Relaxed crystal structures

ErSF (P4/nmm), relaxed in r2SCAN:
{"group": "P4/nmm", "origin": 2, "cell": {"a": 3.72, "c": 6.758}, "sites": [["Er", "2c", 0.25, 0.25, 0.2258], ["S", "2c", 0.25, 0.25, 0.645], ["F", "2a", 0.75, 0.25, 0]]}

KErS2 (R-3m), relaxed in r2SCAN:
{"group": "R-3m", "cell": {"a": 3.996, "c": 21.921}, "sites": [["K", "3a", 0, 0, 0], ["Er", "3b", 0, 0, 0.5], ["S", "6c", 0, 0, 0.2336]]}

LiEr2NS2 (P-3m1), relaxed in r2SCAN:
{"group": "P-3m1", "cell": {"a": 3.647, "c": 9.042}, "sites": [["Li", "1a", 0, 0, 0], ["S", "2d", "1/3", "2/3", 0.1728], ["Er", "2d", "1/3", "2/3", 0.6494], ["N", "1b", 0, 0, 0.5]]}

ErPS (Pnma), relaxed in r2SCAN:
{"group": "Pnma", "cell": {"a": 5.303, "b": 5.273, "c": 16.558}, "sites": [["Er", "4c", 0.9878, 0.25, 0.1464], ["Er", "4c", 0.5147, 0.25, 0.8618], ["S", "4c", 0.9911, 0.25, 0.3156], ["S", "4c", 0.5133, 0.25, 0.6889], ["P", "8d", 0.2082, 0.0364, 0.0027]]}

ErTa3S6 (P6322), relaxed in r2SCAN:
{"group": "P6_322", "cell": {"a": 5.78, "c": 13.65}, "sites": [["Er", "2c", "1/3", "2/3", 0.25], ["Ta", "2a", 0, 0, 0], ["Ta", "4f", "1/3", "2/3", 0.9997], ["S", "12i", 0.3327, 0.0029, 0.1151]]}

ErScOS2 (P4/nmm), relaxed in r2SCAN:
{"group": "P4/nmm", "origin": 2, "cell": {"a": 3.733, "c": 13.19}, "sites": [["O", "2a", 0.75, 0.25, 0], ["Er", "2c", 0.25, 0.25, 0.0861], ["S", "2c", 0.25, 0.25, 0.7969], ["Sc", "2c", 0.25, 0.25, 0.6196], ["S", "2c", 0.25, 0.25, 0.4099]]}

LaEr2S3F3 (P4/nmm), relaxed in r2SCAN:
{"group": "P4/nmm", "origin": 2, "cell": {"a": 3.832, "c": 20.595}, "sites": [["F", "2a", 0.75, 0.25, 0], ["Er", "2c", 0.25, 0.25, 0.0726], ["S", "2c", 0.25, 0.25, 0.8872], ["S", "2c", 0.25, 0.25, 0.207], ["Er", "2c", 0.25, 0.25, 0.7528], ["F", "4f", 0.75, 0.25, 0.3204], ["La", "2c", 0.25, 0.25, 0.4018], ["S", "2c", 0.25, 0.25, 0.5518]]}

ErHS (P4/nmm), relaxed in r2SCAN:
{"group": "P4/nmm", "origin": 2, "cell": {"a": 3.695, "c": 6.513}, "sites": [["Er", "2c", 0.25, 0.25, 0.2149], ["S", "2c", 0.25, 0.25, 0.6555], ["H", "2a", 0.75, 0.25, 0]]}

Li2Er4H4S5 (R-3m), relaxed in PBEsol:
{"group": "R-3m", "cell": {"a": 3.703, "c": 53.329}, "sites": [["S", "3a", 0, 0, 0], ["S", "6c", 0, 0, 0.0677], ["S", "6c", 0, 0, 0.1354], ["Er", "6c", 0, 0, 0.367], ["Er", "6c", 0, 0, 0.4351], ["H", "6c", 0, 0, 0.7013], ["H", "6c", 0, 0, 0.7677], ["Li", "6c", 0, 0, 0.8178]]}

Li2Er8H8S9 (R-3m), relaxed in PBEsol:
{"group": "R-3m", "cell": {"a": 3.679, "c": 97.063}, "sites": [["S", "3a", 0, 0, 0], ["S", "6c", 0, 0, 0.0373], ["S", "6c", 0, 0, 0.0747], ["S", "6c", 0, 0, 0.1121], ["S", "6c", 0, 0, 0.1494], ["Er", "6c", 0, 0, 0.3519], ["Er", "6c", 0, 0, 0.3893], ["Er", "6c", 0, 0, 0.4267], ["Er", "6c", 0, 0, 0.4642], ["H", "6c", 0, 0, 0.6857], ["H", "6c", 0, 0, 0.7227], ["H", "6c", 0, 0, 0.7601], ["H", "6c", 0, 0, 0.7971], ["Li", "6c", 0, 0, 0.8248]]}

Li2Er8H8S9 (R-3m), relaxed in r2SCAN:
{"group": "R-3m", "cell": {"a": 3.712, "c": 98.554}, "sites": [["S", "3a", 0, 0, 0], ["S", "6c", 0, 0, 0.0374], ["S", "6c", 0, 0, 0.0748], ["S", "6c", 0, 0, 0.1122], ["S", "6c", 0, 0, 0.1496], ["Er", "6c", 0, 0, 0.3519], ["Er", "6c", 0, 0, 0.3894], ["Er", "6c", 0, 0, 0.4269], ["Er", "6c", 0, 0, 0.4643], ["H", "6c", 0, 0, 0.6856], ["H", "6c", 0, 0, 0.7227], ["H", "6c", 0, 0, 0.7602], ["H", "6c", 0, 0, 0.7974], ["Li", "6c", 0, 0, 0.8249]]}

Li2Er8H8S9 (P63/mmc), relaxed in r2SCAN:
{"group": "P6_3/mmc", "cell": {"a": 3.71, "c": 65.756}, "sites": [["S", "2c", "1/3", "2/3", 0.25], ["S", "4f", "1/3", "2/3", 0.0255], ["S", "4f", "1/3", "2/3", 0.0816], ["S", "4f", "1/3", "2/3", 0.1377], ["S", "4f", "1/3", "2/3", 0.1939], ["Er", "4e", 0, 0, 0.0535], ["Er", "4e", 0, 0, 0.1096], ["Er", "4e", 0, 0, 0.1658], ["Er", "4e", 0, 0, 0.2219], ["H", "4f", "1/3", "2/3", 0.9461], ["H", "4f", "1/3", "2/3", 0.8904], ["H", "4f", "1/3", "2/3", 0.8342], ["H", "4f", "1/3", "2/3", 0.7781], ["Li", "4f", "1/3", "2/3", 0.9873]]}

Li2Er8H8S9 (R3m), relaxed in r2SCAN:
{"group": "R3m", "cell": {"a": 3.708, "c": 98.682}, "sites": [["S", "3a", 0, 0, 0], ["S", "3a", 0, 0, 0.0374], ["S", "3a", 0, 0, 0.0748], ["S", "3a", 0, 0, 0.1122], ["S", "3a", 0, 0, 0.1496], ["S", "3a", 0, 0, 0.187], ["S", "3a", 0, 0, 0.2244], ["S", "3a", 0, 0, 0.2619], ["S", "3a", 0, 0, 0.2993], ["Er", "3a", 0, 0, 0.352], ["Er", "3a", 0, 0, 0.3894], ["Er", "3a", 0, 0, 0.4268], ["Er", "3a", 0, 0, 0.4642], ["Er", "3a", 0, 0, 0.5017], ["Er", "3a", 0, 0, 0.5391], ["Er", "3a", 0, 0, 0.5765], ["Er", "3a", 0, 0, 0.6139], ["H", "3a", 0, 0, 0.6856], ["H", "3a", 0, 0, 0.7227], ["H", "3a", 0, 0, 0.7601], ["H", "3a", 0, 0, 0.7976], ["H", "3a", 0, 0, 0.835], ["H", "3a", 0, 0, 0.8724], ["H", "3a", 0, 0, 0.9098], ["H", "3a", 0, 0, 0.9471], ["Li", "3a", 0, 0, 0.9742], ["Li", "3a", 0, 0, 0.6581]]}
